Relaxed structures: amorphous SiO2/HfO2 with an oxide layer of 75% Al and 25% Ta

Each slab has the added oxide between SiO2 below and HfO2 above. Learned potentials melted, quenched and relaxed it. DFT then relaxed only its middle, for up to 12 steps.

A slab (Al6Hf24O110Si24Ta2), relaxed in r2SCAN:
166
Lattice="10.5 0 0 0 10.5 0 0 0 29" pbc="T T F"
O 8.393 4.509 5.242
O 8.244 7.063 5.232
O 7.973 9.884 5.317
O 0.347 5.81 5.454
O 7.394 2.097 5.585
O 5.726 4.216 5.717
O 3.001 4.612 5.746
Si 9.213 5.822 5.769
O 9.852 1.128 5.921
Si 7.237 3.66 6.021
Si 8.248 0.815 6.093
Si 8.273 8.459 6.074
O 0.649 3.451 6.164
Si 1.443 4.853 6.257
O 4.195 2.248 6.354
Si 4.308 3.884 6.441
O 9.821 8.393 6.511
Si 0.405 1.994 6.801
O 1.873 1.411 7.051
O 1.326 9.439 7.321
Si 3.43 1.327 7.441
O 9.158 5.789 7.396
O 7.431 8.527 7.489
O 3.8 10.243 7.546
O 7.784 0.582 7.647
O 7.485 3.846 7.634
O 1.698 5.361 7.787
Si 0.031 8.687 7.913
O 4.382 4.26 8.045
O 3.086 7.684 8.108
O 10.147 2.132 8.196
Si 2.68 9.255 8.168
Si 8.338 4.94 8.492
Si 7.905 9.722 8.528
Si 1.965 6.646 8.727
O 0.535 7.417 8.784
O 3.798 1.893 8.913
O 9.495 9.501 8.857
O 7.279 5.846 9.292
Si 4.455 3.304 9.388
Si 10.242 2.942 9.595
O 9.308 4.261 9.559
O 2.312 9.704 9.661
O 6.991 9.718 9.847
O 5.949 3.134 10.103
O 1.173 3.481 10.102
O 2.223 6.029 10.2
O 9.614 1.92 10.638
O 3.617 3.93 10.609
O 5.826 7.493 10.663
Si 7.016 6.407 10.771
Si 2.138 4.528 10.886
O 4.583 9.914 10.894
Si 5.962 9.094 10.951
Si 2.974 9.763 11.136
O 8.378 7.053 11.334
Si 6.337 3.528 11.632
O 6.655 5.149 11.78
O 2.787 8.302 11.8
O 2.216 0.365 11.964
Si 9.07 1.876 12.135
O 8.068 0.64 12.165
O 7.914 3.133 12.276
O 1.774 4.846 12.426
O 0.298 7.038 12.443
O 6.538 9.158 12.464
O 5.296 3.119 12.734
Si 9.257 7.351 12.668
Ta 2.185 6.918 12.869
O 9.13 8.917 13.043
O 3.95 6.132 13.102
Si 7.837 9.863 13.101
O 10.303 1.814 13.158
Al 1.367 0.881 13.376
O 2.338 2.28 13.814
Al 4.094 2.549 13.95
O 8.653 6.481 13.894
Hf 7.804 4.538 14.025
O 9.744 4.306 14.329
Si 4.464 5.499 14.481
O 2.173 7.62 14.527
O 4.889 1.195 14.605
O 6.078 5.548 14.589
O 7.643 10.389 14.603
Hf 1.113 3.684 14.73
O 1.251 10.275 14.685
O 3.734 4.092 14.794
Al 6.465 1.144 15.201
O 7.098 2.84 15.165
O 1.246 5.598 15.505
Hf 9.789 6.159 15.85
O 4.204 6.512 15.758
O 7.37 8.01 15.974
O 7.941 5.129 16.05
Al 2.492 6.791 16.232
O 0.521 2.817 16.293
O 10.072 8.045 16.377
Al 8.138 9.632 16.386
Hf 0.952 9.708 16.465
O 9.603 0.171 16.644
Hf 6.206 6.631 16.607
Al 7.058 3.664 16.729
O 6.825 0.427 16.761
O 2.238 8.269 17.215
O 5.638 4.538 17.333
O 10.187 5.228 17.593
O 5.078 8.29 17.636
O 1.571 0.858 17.654
O 4.535 0.857 17.757
O 2.707 5.791 17.815
Hf 10.209 1.709 17.885
O 8.204 2.968 17.858
O 7.731 9.262 18.194
Ta 5.768 9.971 18.167
O 7.493 6.133 18.28
O 2.462 3.48 18.906
Hf 4.243 4.647 18.903
Hf 3.176 1.369 19.042
Hf 8.691 4.541 19.033
Hf 1.176 5.076 19.007
Hf 3.213 7.983 19.13
Hf 8.321 7.693 19.209
O 10.143 0.284 19.32
O 10.396 3.33 19.406
O 2.964 9.927 19.41
O 4.846 2.901 19.545
O 4.671 6.545 19.546
O 9.744 6.213 19.734
O 1.669 6.915 19.918
O 5.673 9.888 19.972
O 7.03 7.429 20.614
O 9.304 8.46 20.812
O 8.638 4.252 20.988
O 3.618 4.828 21.142
Hf 10.043 10.358 21.216
O 3.635 1.449 21.301
O 6.248 1.447 21.251
O 8.956 1.551 21.279
O 6.146 4.894 21.26
O 3.685 8.298 21.266
O 0.863 4.921 21.484
Hf 0.194 6.918 21.467
Hf 5.125 3.175 21.637
Hf 10.293 3.119 21.744
Hf 5.231 6.708 21.667
O 0.935 1.262 21.809
O 0.957 8.866 22.014
Hf 5.032 10.388 21.98
Hf 7.806 8.13 22.339
O 5.831 8.657 22.469
Hf 7.718 4.822 22.663
O 9.11 6.554 22.675
Hf 7.585 1.508 22.815
Hf 2.411 4.924 22.787
O 8.545 10.029 22.778
Hf 2.511 1.645 22.948
Hf 2.651 8.271 22.924
O 6.479 3.261 23.145
O 3.758 3.245 23.177
O 3.836 6.536 23.186
O 6.68 6.496 23.165
O 1.382 6.68 23.228
O 8.954 3.178 23.297
O 1.28 3.254 23.349
O 3.212 10.226 23.372
O 5.969 0.565 23.555

A slab (Al6Hf24O110Si24Ta2), relaxed in r2SCAN:
166
Lattice="10.5 0 0 0 10.5 0 0 0 29" pbc="T T F"
O 4.413 2.258 5.384
O 3.94 5.146 5.434
O 2.058 3.404 5.573
O 4.41 7.723 5.688
O 2.868 0.084 5.844
O 1.858 6.798 5.843
O 5.436 10.142 5.775
Si 3.628 3.621 5.918
O 9.622 7.086 5.892
O 7.02 7.79 6.05
Si 4.308 0.776 6.132
O 0.536 1.276 6.081
Si 3.434 6.524 6.17
Si 5.616 8.594 6.339
O 0.703 9.109 6.262
O 10.113 3.799 6.413
Si 0.883 2.815 6.502
O 7.891 5.193 6.522
Si 0.564 7.515 6.52
Si 8.194 6.815 6.643
Si 1.424 10.497 6.581
O 8.135 2.381 7.234
Si 8.693 3.921 7.187
O 3.928 3.719 7.507
O 4.317 1.161 7.724
O 3.536 6.479 7.78
O 1.507 2.741 8.018
O 5.439 8.671 7.956
O 0.491 7.145 8.116
O 1.609 0.13 8.203
O 8.406 7.182 8.224
O 6.822 0.281 8.252
Si 7.302 1.797 8.518
Si 4.563 2.6 8.461
O 6.127 2.892 8.559
O 8.848 4.271 8.747
Si 1.221 1.483 9.005
Si 6.03 9.64 9.106
O 10.13 1.5 9.202
Si 9.74 7.282 9.162
Si 3.223 6.801 9.315
O 2.686 8.123 9.816
O 4.026 2.72 9.927
O 9.824 8.677 10.037
O 7.805 1.797 10.056
O 6.984 8.82 10.125
O 4.813 10.167 10.075
Si 8.975 4.671 10.285
O 3.609 5.571 10.276
O 9.831 6.065 10.257
O 1.85 1.581 10.5
Si 9.328 1.829 10.56
O 7.48 4.988 10.756
O 9.629 3.365 11.063
Si 3.173 2.247 11.185
O 9.594 0.533 11.492
Si 9.722 9.415 11.479
Si 6.817 8.557 11.719
Si 4.39 10.144 11.673
Si 3.756 5.003 11.814
O 2.901 3.624 11.987
O 6.43 7.044 12.023
O 4.036 1.204 12.054
Si 6.76 5.442 12.127
O 5.306 4.717 12.155
O 8.346 8.849 12.273
O 3.187 9.316 12.296
O 5.786 9.607 12.374
O 0.246 8.987 12.634
O 3.163 6.056 12.869
O 7.741 5.113 13.313
Al 1.839 9.333 13.374
O 9.904 6.884 13.902
O 1.368 0.299 14.161
Ta 9.116 8.575 14.34
Si 3.289 6.625 14.376
O 2.146 7.83 14.443
O 8.778 10.498 14.585
O 6.227 1.87 14.712
O 8.725 2.846 14.695
Al 8.345 4.575 14.836
O 4.762 6.978 14.812
O 7.499 7.914 14.867
O 2.55 5.555 15.435
Ta 7.901 1.41 15.503
Hf 0.59 6.614 15.451
Al 1.892 1.019 15.581
Al 6.278 6.893 15.633
O 3 2.419 15.676
O 9.82 5.008 15.78
O 6.912 5.211 15.789
O 10.23 8.447 15.881
Hf 4.841 1.192 15.957
O 3.229 10.355 15.986
O 6.454 10.456 16.218
Hf 3.147 4.039 16.933
O 7.687 2.756 17.12
O 5.02 2.864 17.155
O 1.134 0.862 17.285
O 6.209 7.595 17.268
O 8.675 0.544 17.374
O 1.212 3.707 17.432
O 0.748 6.226 17.473
Al 10.125 4.695 17.588
O 4.67 5.358 17.58
Hf 6.561 4.446 17.698
O 4.716 0.331 17.945
Hf 2.769 9.977 17.933
O 8.433 5.352 17.958
Hf 6.848 9.592 18.01
Al 10.015 10.023 18.073
O 3.309 8.146 18.336
O 8.719 8.747 18.344
O 0.945 9.037 18.473
O 3.109 3.074 18.843
O 9.877 3.296 18.911
Hf 8.278 1.994 18.964
Hf 1.178 2.235 18.957
Hf 4.844 6.968 18.962
Hf 4.824 1.981 19.122
Hf 8.157 6.978 19.137
Hf 1.393 7.148 19.103
O 6.503 3.125 19.327
O 6.72 0.593 19.464
O 10.046 0.716 19.489
O 6.473 5.757 19.508
O 6.335 8.348 19.52
O 2.807 0.675 19.555
O 2.989 5.998 19.599
O 10.049 6.318 19.658
O 1.247 1.875 21.199
O 4.748 1.873 21.197
O 8.249 1.873 21.197
O 1.247 7.126 21.207
O 4.747 7.124 21.201
O 8.252 7.123 21.204
O 1.25 4.6 21.399
O 4.748 4.599 21.398
O 8.251 4.598 21.397
O 1.25 9.848 21.396
O 4.75 9.847 21.394
O 8.254 9.846 21.396
Hf 3 0.463 21.682
Hf 6.502 0.461 21.681
Hf 10.001 0.463 21.683
Hf 2.999 5.714 21.69
Hf 6.501 5.712 21.688
Hf 10 5.714 21.691
Hf 1.249 3.126 22.785
Hf 4.749 3.124 22.783
Hf 8.25 3.124 22.783
Hf 1.25 8.379 22.789
Hf 4.75 8.377 22.785
Hf 8.252 8.376 22.787
O 3.002 1.832 23.153
O 6.5 1.832 23.151
O 9.997 1.83 23.156
O 2.998 4.272 23.213
O 6.5 4.272 23.211
O 10 4.271 23.213
O 3.005 7.083 23.161
O 6.497 7.084 23.156
O 9.998 7.081 23.165
O 2.999 9.525 23.209
O 6.502 9.524 23.208
O 10.002 9.523 23.212

A slab (Al6Hf24O110Si24Ta2), relaxed in r2SCAN:
166
Lattice="10.5 0 0 0 10.5 0 0 0 29" pbc="T T F"
O 0.461 9.756 5.227
O 0.655 1.933 5.332
O 9.621 7.134 5.422
O 3.019 0.403 5.659
O 9.746 4.379 5.726
Si 1.363 0.512 5.836
Si 9.87 8.713 5.92
O 8.379 9.39 5.91
Si 10.28 2.947 6.317
O 5.738 10.232 6.339
Si 9.252 5.818 6.37
Si 4.124 10.233 6.717
O 7.651 5.815 6.775
O 3.642 8.702 6.778
O 8.962 2.128 6.855
O 4.944 6.432 6.853
Si 7.14 9.61 6.967
O 2.16 6.698 7.316
O 0.056 8.493 7.373
O 1.25 0.537 7.452
Si 3.674 7.267 7.488
O 0.745 3.134 7.632
Si 6.43 6.566 7.568
O 6.796 8.162 7.631
O 10.139 5.967 7.726
Si 0.728 7.141 7.968
O 7.773 0.113 8.081
O 4.055 0.388 8.21
Si 8.644 1.46 8.307
Si 0.999 1.764 8.489
O 10.078 1.222 9.113
O 8.128 2.729 9.135
O 6.143 5.999 9.089
O 3.961 7.389 9.083
O 6.008 1.557 9.32
O 2.147 2.21 9.45
Si 4.767 0.611 9.635
O 4.183 4.019 9.613
O 0.753 7.376 9.588
Si 5.455 4.937 10.148
O 5.057 9.616 10.136
Si 7.007 2.437 10.222
Si 3.273 2.887 10.356
Si 3.97 8.431 10.397
O 2.465 9.048 10.512
O 6.537 3.868 10.7
O 4.054 1.521 10.793
Si 1.06 8.325 10.85
O 0.018 9.524 11.209
O 7.496 1.524 11.437
O 5.036 5.604 11.514
O 2.512 3.527 11.621
O 4.295 7.978 11.895
O 1.093 1.303 12.068
O 1.043 7.43 12.223
Si 0.116 0.075 12.427
O 10.442 3.588 12.432
Si 1.342 2.844 12.498
Al 5.409 6.879 12.543
O 9.172 0.445 13.035
Si 7.805 1.33 13
O 6.956 7.466 13.062
O 6.575 0.601 13.738
Al 9.284 3.892 13.664
O 8.038 2.715 13.776
O 8.649 5.479 13.846
Si 1.183 7.155 13.79
O 0.832 9.896 13.752
O 2.013 2.903 14.036
O 1.206 5.534 13.966
Si 7.438 6.433 14.181
O 5.909 5.626 14.262
O 2.545 7.72 14.452
O 5.098 3.024 14.672
Al 5.575 1.395 14.845
O 10.453 7.642 14.86
O 10.243 3.668 15.156
Si 5.12 4.519 15.236
Ta 1.725 4.279 15.262
O 3.546 5.044 15.429
O 7.924 7.155 15.608
Ta 0.341 9.719 15.559
O 5.098 7.726 16.032
O 5.134 0.472 16.185
O 9.133 10.052 16.232
O 1.213 0.663 16.343
Al 9.875 6.577 16.259
Hf 3.188 7.583 16.309
O 1.205 6.008 16.576
O 5.816 4.595 16.681
Al 6.688 7.825 16.669
O 1.408 8.706 16.815
Al 9.94 3.499 16.852
O 9.022 5.065 16.967
O 1.244 3.587 17.11
O 6.942 9.254 17.738
O 3.604 9.169 17.814
O 9.603 2.097 17.852
O 9.709 7.091 18.028
Hf 5.202 0.125 18.096
Hf 8.606 0.133 18.118
O 6.915 1.356 18.125
O 3.478 6.564 18.12
O 6.838 6.736 18.093
Hf 1.918 10.424 18.123
O 3.479 1.264 18.192
O 3.546 4.156 18.261
Hf 1.798 5.178 18.48
Hf 5.355 5.198 18.505
Si 8.802 5.534 18.643
O 10.451 10.015 18.611
O 7.527 4.422 18.984
O 10.133 4.574 19.077
Hf 3.482 2.658 19.635
Hf 3.524 7.957 19.64
Hf 10.411 8.214 19.645
Hf 0.048 2.603 19.678
Hf 6.916 2.591 19.697
Hf 6.908 8.021 19.675
O 5.22 9.124 19.741
O 1.844 9.047 19.752
O 8.537 9.194 19.789
O 1.587 1.27 19.927
O 5.26 3.76 19.909
O 1.758 3.744 19.961
O 1.589 6.577 20.009
O 5.228 1.29 20.079
O 8.716 1.54 20.133
O 8.617 6.507 20.075
O 5.19 6.566 20.129
O 3.424 2.465 21.756
O 6.925 2.466 21.757
O 10.427 2.464 21.759
O 3.427 7.715 21.754
O 6.929 7.717 21.753
O 10.429 7.716 21.752
O 3.426 10.438 21.949
O 3.427 5.189 21.952
O 6.924 5.188 21.951
O 10.423 5.188 21.953
O 6.928 10.44 21.951
O 10.426 10.437 21.953
Hf 1.675 1.052 22.241
Hf 5.177 1.053 22.238
Hf 8.678 1.053 22.242
Hf 1.675 6.302 22.237
Hf 5.176 6.304 22.238
Hf 8.674 6.302 22.239
Hf 3.425 3.716 23.341
Hf 6.923 3.716 23.341
Hf 10.425 3.716 23.343
Hf 3.426 8.966 23.339
Hf 6.927 8.967 23.339
Hf 10.426 8.964 23.34
O 1.676 2.42 23.713
O 5.175 2.42 23.711
O 8.677 2.421 23.714
O 1.675 7.67 23.708
O 5.178 7.672 23.709
O 8.676 7.671 23.71
O 1.675 4.862 23.764
O 5.175 4.862 23.765
O 8.672 4.862 23.767
O 1.677 10.111 23.766
O 5.175 10.112 23.763
O 8.675 10.113 23.768

A slab (Al6Hf24O110Si24Ta2), relaxed in r2SCAN:
166
Lattice="10.5 0 0 0 10.5 0 0 0 29" pbc="T T F"
O 3.448 8.718 5.212
O 6.03 9.548 5.341
O 0.634 7.739 5.367
O 8.596 8.468 5.7
O 4.009 0.845 5.808
Si 2.166 7.961 5.938
Si 4.506 9.771 5.923
O 7.993 0.663 5.973
O 9.42 3.087 6.092
Si 7.485 9.611 6.114
O 9.349 5.873 6.183
O 2.666 6.396 6.164
O 3.148 3.468 6.275
Si 9.773 7.464 6.256
O 10.472 0.589 6.358
Si 9.185 1.55 6.651
Si 3.411 1.947 6.871
Si 9.834 4.478 6.897
Si 2.521 4.906 6.872
O 0.948 4.583 7.046
O 1.863 9.152 7.052
Si 1.078 0.036 7.413
O 2.069 1.305 7.529
O 4.611 9.432 7.521
O 7.209 9.273 7.677
O 10.144 7.732 7.833
O 4.399 2.02 8.168
O 3.348 5.159 8.229
O 8.902 1.745 8.251
O 9.188 4.302 8.385
Si 5.838 8.989 8.475
O 0.243 10.16 8.753
O 5.655 7.423 8.864
Si 0.024 8.581 9.165
Si 9.136 2.981 9.313
Si 4.387 2.143 9.773
Si 3.071 4.905 9.804
O 1.291 7.756 9.832
O 5.953 9.781 9.873
O 5.933 2.362 10.067
O 0.024 2.845 10.152
O 6.064 5.171 10.201
O 9.33 8.69 10.211
O 3.718 3.545 10.265
Si 5.459 6.651 10.267
O 1.605 4.893 10.417
O 8.087 3.374 10.455
O 3.696 6.378 10.456
O 3.62 0.994 10.578
Si 6.548 3.667 10.803
O 3.341 8.937 10.793
Si 2.441 7.633 10.965
Si 0.544 3.939 11.243
O 5.9 7.658 11.435
Si 6.174 9.298 11.421
O 9.973 5.047 11.672
Si 3.58 10.303 11.682
Si 9.072 8.883 11.808
O 7.644 9.643 11.943
O 6.122 3.619 12.295
O 8.845 7.371 12.279
O 5.071 10.079 12.303
O 2.002 7.268 12.429
O 1.131 3.113 12.529
O 10.24 9.635 12.58
O 2.467 10.443 12.789
Si 9.377 5.985 12.853
O 8.074 5.262 13.454
O 3.654 3.8 13.71
Al 5.356 4.111 13.729
Al 1.024 10.058 13.653
Si 0.522 2.642 13.969
O 9.491 3.066 13.953
O 5.45 5.881 13.962
O 10.418 6.2 14.039
Al 1.461 6.968 14.087
O 0.698 1.105 14.535
O 1.227 8.646 14.841
O 6.496 3.344 14.913
Ta 8.143 4.112 14.972
Si 2.919 4.33 15.031
O 2.399 5.836 14.977
O 7.024 8.478 14.958
O 1.545 3.235 15.231
Ta 6.215 6.847 15.328
O 7.571 5.728 16.026
O 3.903 3.986 16.242
Al 7.116 9.604 16.33
Al 1.559 1.755 16.433
O 9.276 3.651 16.396
O 4.814 7.273 16.422
O 2.283 0.126 16.451
O 5.566 10.4 16.483
O 8.465 0.192 16.563
Al 1.395 9.096 16.56
Hf 4.121 0.277 17.69
O 2.731 2.186 17.735
O 2.387 8.296 17.716
O 0.303 1.884 17.802
O 7.564 8.427 17.751
O 0.023 9.118 17.844
O 2.813 5.45 18.132
O 5.214 1.967 18.227
Hf 4.083 3.77 18.213
O 5.348 5.427 18.201
O 0.112 5.649 18.178
Hf 9.299 0.438 18.267
Hf 9.564 3.824 18.281
Hf 4.015 7.121 18.303
O 4.795 9.021 18.524
Hf 9.132 7.148 18.554
O 8.208 5.24 18.678
O 8.32 2.337 18.835
O 2.642 0.136 19.41
O 7.796 0.009 19.51
Hf 1.617 1.901 19.604
Hf 1.55 5.474 19.644
Hf 1.482 8.931 19.589
Hf 6.499 8.939 19.613
Hf 6.565 1.79 19.699
Hf 6.565 5.561 19.734
O 2.753 3.622 19.851
O 0.198 3.647 20.03
O 2.596 7.245 19.971
O 7.826 7.31 20.011
O 0.151 0.252 20.055
O 5.692 3.692 20.113
O 5.303 7.15 20.105
O 0.013 7.38 20.056
O 5.42 0.211 20.217
O 1.305 1.964 21.783
O 6.554 1.954 21.784
O 1.307 5.452 21.778
O 6.556 5.456 21.781
O 6.557 8.95 21.783
O 1.307 8.955 21.782
O 4.029 1.953 21.977
O 9.277 1.958 21.974
O 4.031 5.453 21.974
O 9.28 5.456 21.971
O 4.031 8.952 21.974
O 9.283 8.958 21.977
Hf 5.146 0.202 22.268
Hf 10.395 0.209 22.267
Hf 5.146 3.704 22.267
Hf 10.398 3.707 22.264
Hf 5.149 7.202 22.267
Hf 10.398 7.204 22.262
Hf 2.561 1.955 23.365
Hf 7.811 1.955 23.367
Hf 2.562 5.452 23.363
Hf 7.814 5.453 23.364
Hf 2.562 8.952 23.365
Hf 7.812 8.953 23.366
O 1.268 0.21 23.736
O 6.518 0.204 23.737
O 1.27 3.71 23.74
O 6.521 3.707 23.737
O 1.27 7.204 23.734
O 6.521 7.205 23.741
O 3.708 0.201 23.79
O 8.959 0.206 23.792
O 3.711 3.703 23.791
O 8.962 3.705 23.79
O 3.711 7.202 23.791
O 8.963 7.203 23.787

A slab (Al6Hf24O110Si24Ta2), relaxed in r2SCAN:
166
Lattice="10.5 0 0 0 10.5 0 0 0 29" pbc="T T F"
O 6.463 9.793 5.398
O 0.962 0.732 5.452
O 8.982 10.395 5.459
O 8.366 7.775 5.636
O 3.79 0.089 5.68
O 9.45 2.54 5.7
O 7.145 3.904 5.779
O 9.337 5.275 6.009
Si 7.912 9.303 5.977
Si 9.97 1.032 6.059
O 4.889 5.607 6.082
O 4.597 8.189 6.127
Si 5.062 9.721 6.236
Si 2.286 0.317 6.316
O 4.737 3.018 6.322
Si 8.681 3.822 6.347
Si 5.747 4.28 6.514
Si 9.066 6.73 6.691
Si 4.341 6.861 6.987
O 0.046 7.358 7.021
O 1.889 9.407 7.027
O 2.49 1.681 7.189
O 2.732 6.909 7.333
Si 3.699 2.698 7.512
Si 1.471 7.931 7.585
O 7.829 9.237 7.611
O 9.979 0.842 7.675
O 5.452 10.163 7.775
O 8.748 3.639 7.967
O 8.011 6.479 7.951
O 3.157 4.156 8.052
O 6.177 4.528 8.065
O 5.326 6.929 8.297
O 4.516 2.015 8.731
O 0.675 4.201 8.691
Si 6.609 5.971 8.671
Si 6.807 9.943 8.665
O 7.666 0.771 9.082
Si 9.302 0.806 9.145
O 1.124 8.098 9.173
Si 9.709 3.702 9.264
Si 2.155 4.03 9.368
O 9.745 2.193 9.882
O 9.788 9.946 9.866
O 6.221 9.337 10.045
O 2.451 2.558 10.09
Si 4.062 2.196 10.242
O 6.998 6.083 10.219
Si 0.015 8.55 10.282
O 9.232 4.744 10.404
O 2.567 5.031 10.611
O 9.386 7.392 10.555
O 4.748 3.587 10.772
Si 8.475 6.089 10.933
O 4.438 0.802 10.978
Si 5.418 10.029 11.279
Si 3.871 4.717 11.578
O 0.839 8.866 11.627
O 4.578 6.16 11.831
O 4.416 8.874 11.887
O 6.549 10.481 12.328
O 8.114 6.018 12.509
Si 4.593 7.477 12.764
O 3.709 3.943 13.012
O 5.871 2.35 13.19
Hf 1.98 9.166 13.153
Si 6.485 0.928 13.65
O 3.189 7.57 13.6
O 2.561 0.404 13.787
O 5.868 7.637 13.753
Si 5.026 3.528 13.916
O 5.944 4.816 14.061
Ta 7.414 6.089 14.307
O 7.909 1.008 14.37
O 5.388 0.212 14.645
O 1.004 8.531 14.67
O 8.494 7.541 14.778
O 8.485 4.661 15.032
O 2.976 5.446 15.223
O 4.54 2.869 15.359
Hf 3.528 0.761 15.451
Hf 2.464 7.242 15.683
Al 9.947 8.006 15.672
O 3.793 9.121 15.749
Hf 5.777 8.702 15.754
O 9.683 9.788 15.814
O 0.521 6.507 15.909
O 2.246 2.35 16.016
O 6.294 6.615 16.019
Al 2.886 4.008 16.136
Ta 8.579 0.652 16.22
O 9.913 2.469 16.235
Si 8.737 3.638 16.258
O 7.421 2.69 16.525
O 6.941 10.204 16.636
Al 0.991 2.336 17.302
O 1.438 4.315 17.395
O 3.621 7.022 17.38
O 9.291 7.645 17.421
O 4.296 0.9 17.451
O 4.053 4.261 17.514
O 9.166 4.637 17.495
O 1.382 0.548 17.618
Hf 5.545 2.664 17.603
O 1.324 8.085 17.745
O 5.79 8.376 17.761
Hf 0.267 6.095 17.86
Hf 5.508 6.204 17.914
O 9.115 0.671 18.015
O 6.413 4.306 18.33
Al 0.648 9.645 18.433
Al 5.925 10.09 18.495
O 6.505 1.381 18.76
O 1.741 2.533 19.049
Hf 3.011 0.832 19.149
Hf 8.329 8.057 19.15
Hf 2.836 4.259 19.185
O 7.077 6.462 19.191
Hf 2.884 7.751 19.172
Hf 8.158 4.573 19.279
O 1.748 6.056 19.335
Al 8.139 1.03 19.453
O 7.366 9.754 19.464
O 4.277 2.665 19.568
O 8.925 2.701 19.634
O 4.324 6.135 19.643
O 9.578 6.104 19.616
O 9.911 9.331 19.64
O 2.027 9.61 19.585
O 4.511 9.801 19.587
O 3.186 0.893 21.296
O 8.439 0.899 21.281
O 3.186 4.382 21.302
O 8.439 4.395 21.282
O 3.189 7.881 21.295
O 8.441 7.892 21.279
O 0.464 0.895 21.491
O 5.709 0.895 21.479
O 0.464 4.393 21.494
O 5.711 4.393 21.485
O 0.467 7.895 21.486
O 5.712 7.891 21.475
Hf 4.591 2.643 21.781
Hf 9.848 2.645 21.773
Hf 4.594 6.141 21.78
Hf 9.849 6.145 21.769
Hf 4.596 9.641 21.772
Hf 9.851 9.645 21.77
Hf 1.931 0.891 22.882
Hf 7.18 0.895 22.864
Hf 1.929 4.39 22.886
Hf 7.183 4.395 22.866
Hf 1.931 7.89 22.88
Hf 7.182 7.894 22.861
O 8.47 2.648 23.238
O 8.471 6.148 23.233
O 3.223 9.636 23.243
O 8.47 9.645 23.231
O 0.779 2.642 23.31
O 3.222 2.635 23.259
O 6.031 2.644 23.3
O 0.779 6.145 23.306
O 3.221 6.139 23.254
O 6.031 6.148 23.3
O 0.78 9.642 23.308
O 6.031 9.645 23.294
